Relaxed structures: Al0.1875Ga0.8125N/Al0.0625Ga0.9375N on Al0.1875Ga0.8125N(10−10)

Each layer is strained to the substrate's lattice, and an alloy is one quasirandom cell.

Bulk Al0.0625Ga0.9375N, strained in its (10-10) plane (Al0.0625Ga0.9375N), relaxed in r2SCAN+rVV10:
{"group": "Cm", "cell": {"a": 11.032, "b": 6.334, "c": 10.284, "beta": 90.0}, "sites": [["Al", "2a", 0.1667, 0, 0.124], ["Ga", "2a", 0.1666, 0.5, 0.6243], ["Ga", "2a", 0.1667, 0.5, 0.1242], ["Ga", "2a", 0.1668, 0, 0.6244], ["Ga", "2a", 0.3325, 0, 0.3734], ["Ga", "2a", 0.3329, 0, 0.8753], ["Ga", "2a", 0.3332, 0.5, 0.8743], ["Ga", "2a", 0.3332, 0.5, 0.3743], ["Ga", "4b", 0.0833, 0.2496, 0.8753], ["Ga", "4b", 0.0836, 0.249, 0.3734], ["Ga", "4b", 0.4168, 0.2498, 0.1242], ["Ga", "4b", 0.4169, 0.2497, 0.6243], ["N", "2a", 0.1666, 0.5, 0.8137], ["N", "2a", 0.1669, 0, 0.8131], ["N", "2a", 0.1669, 0, 0.3078], ["N", "2a", 0.1669, 0.5, 0.3132], ["N", "2a", 0.3294, 0, 0.065], ["N", "2a", 0.3328, 0, 0.5626], ["N", "2a", 0.3331, 0.5, 0.5635], ["N", "2a", 0.3331, 0.5, 0.063], ["N", "4b", 0.0832, 0.2497, 0.5627], ["N", "4b", 0.0849, 0.2445, 0.065], ["N", "4b", 0.4169, 0.25, 0.3132], ["N", "4b", 0.4171, 0.2495, 0.8137]]}

A superlattice of the two layers (8 Al, 56 Ga and 64 N atoms), relaxed in r2SCAN:
128
Lattice="10.284 0 0 0 6.334 0 0 0 21.9966" pbc="T T T"
Ga 3.828 1.59 0.928
N 5.777 1.584 0.909
Ga 9.013 1.587 0.913
Ga 3.828 4.744 0.928
N 5.777 4.75 0.909
Ga 9.013 4.747 0.913
N 0.689 1.589 0.96
N 0.689 4.745 0.96
Al 1.274 0 1.825
N 3.161 0 1.827
Ga 6.42 0 1.819
N 8.367 0 1.819
Al 1.286 3.167 1.835
Ga 6.408 3.167 1.831
N 8.355 3.167 1.824
N 3.18 3.167 1.882
N 0.668 0 3.616
Ga 3.839 0 3.649
N 5.787 0 3.649
N 0.661 3.167 3.617
Ga 8.999 0 3.651
Al 3.835 3.167 3.656
N 5.73 3.167 3.653
Ga 9 3.167 3.651
Ga 1.286 1.586 4.567
N 3.236 1.617 4.55
Ga 6.408 1.589 4.567
N 8.364 1.585 4.57
Ga 1.286 4.748 4.567
N 3.236 4.717 4.55
Ga 6.408 4.745 4.567
N 8.364 4.749 4.57
N 0.69 1.582 6.434
Ga 3.828 1.583 6.404
N 5.777 1.584 6.4
Ga 9.011 1.582 6.399
N 0.69 4.752 6.434
Ga 3.828 4.751 6.404
N 5.777 4.75 6.4
Ga 9.011 4.752 6.399
Al 1.284 0 7.304
N 3.18 0 7.348
Ga 6.41 0 7.317
N 8.357 0 7.309
Al 1.273 3.167 7.309
N 3.16 3.167 7.312
Ga 6.421 3.167 7.31
N 8.368 3.167 7.31
N 0.661 0 9.083
Al 3.833 0 9.126
N 5.728 0 9.137
Ga 9.001 0 9.136
N 0.669 3.167 9.101
Ga 3.838 3.167 9.134
N 5.787 3.167 9.139
Ga 9 3.167 9.142
N 3.237 1.545 10.028
Ga 1.287 1.575 10.041
Ga 1.287 4.759 10.041
N 3.237 4.789 10.028
Ga 6.408 1.576 10.054
N 8.362 1.58 10.057
Ga 6.408 4.758 10.054
N 8.362 4.754 10.057
N 0.674 1.545 11.896
Ga 3.842 1.572 11.879
N 5.788 1.581 11.89
Ga 9.005 1.58 11.887
N 0.674 4.789 11.896
Ga 3.842 4.762 11.879
N 5.788 4.753 11.89
Ga 9.005 4.754 11.887
Al 1.277 0 12.805
N 3.166 0 12.807
Ga 6.425 0 12.81
N 8.366 0 12.81
Ga 1.28 3.167 12.797
N 3.224 3.167 12.794
Ga 6.425 3.167 12.805
N 8.374 3.167 12.805
N 0.672 0 14.599
Ga 3.843 0 14.634
N 5.788 0 14.64
Ga 9.006 0 14.64
N 0.654 3.167 14.636
Ga 3.852 3.167 14.634
N 5.797 3.167 14.639
Ga 8.997 3.167 14.642
Ga 1.281 1.582 15.564
N 3.224 1.585 15.563
Ga 6.423 1.582 15.564
N 8.371 1.581 15.566
N 3.224 4.749 15.563
Ga 1.281 4.752 15.564
Ga 6.423 4.752 15.564
N 8.371 4.753 15.566
N 0.672 1.617 17.42
Ga 3.841 1.589 17.402
N 5.788 1.585 17.398
Ga 9.005 1.586 17.4
N 0.672 4.717 17.42
Ga 3.841 4.745 17.402
N 5.788 4.749 17.398
Ga 9.005 4.748 17.4
Ga 1.28 0 18.327
N 3.223 0 18.326
Ga 6.423 0 18.317
N 8.371 0 18.318
Al 1.277 3.167 18.319
N 3.167 3.167 18.321
Ga 6.424 3.167 18.317
N 8.364 3.167 18.318
N 0.67 3.167 20.112
Ga 3.842 3.167 20.147
N 5.788 3.167 20.148
Ga 9.004 3.167 20.148
N 0.652 0 20.169
Ga 3.852 0 20.162
N 5.798 0 20.153
Ga 8.994 0 20.156
Ga 1.279 1.591 21.088
N 3.222 1.587 21.082
Ga 6.422 1.586 21.075
N 8.372 1.587 21.078
Ga 1.279 4.743 21.088
N 3.222 4.747 21.082
Ga 6.422 4.748 21.075
N 8.372 4.747 21.078
